Relaxed point defects in CaSi2Os (Cmcm)

Each is one defect in a periodic cell, named by the atoms that it adds and removes. Nearby atoms may have rearranged, and its site needn't be the most stable one. Unless it was free, the lattice is the bulk crystal's, which may come from another functional.

One interstitial He atom (Ca4HeOs4Si8), relaxed in r2SCAN with the lattice free:
17
Lattice="-8.0781 -1.468 0.0011 -5.0576 4.8905 0.0007 20.1957 3.6697 -6.5182" pbc="T T T"
Si 8.402 5.17 -6.234
Si 12.426 5.901 -6.234
He 6.944 1.66 -4.925
Ca 9.038 2.298 -4.929
Ca 12.837 2.988 -4.928
Os 6.373 4.82 -4.929
Os 10.449 5.342 -4.929
Si 0.324 3.701 -3.622
Si 4.347 4.436 -3.624
Si 2.606 2.573 -2.953
Si 6.624 3.424 -2.971
Os -3.469 1.563 -1.67
Os 0.57 2.294 -1.669
Ca -6.005 4.045 -1.677
Ca -1.965 4.779 -1.661
Si -5.492 1.221 -0.368
Si -1.433 1.839 -0.386
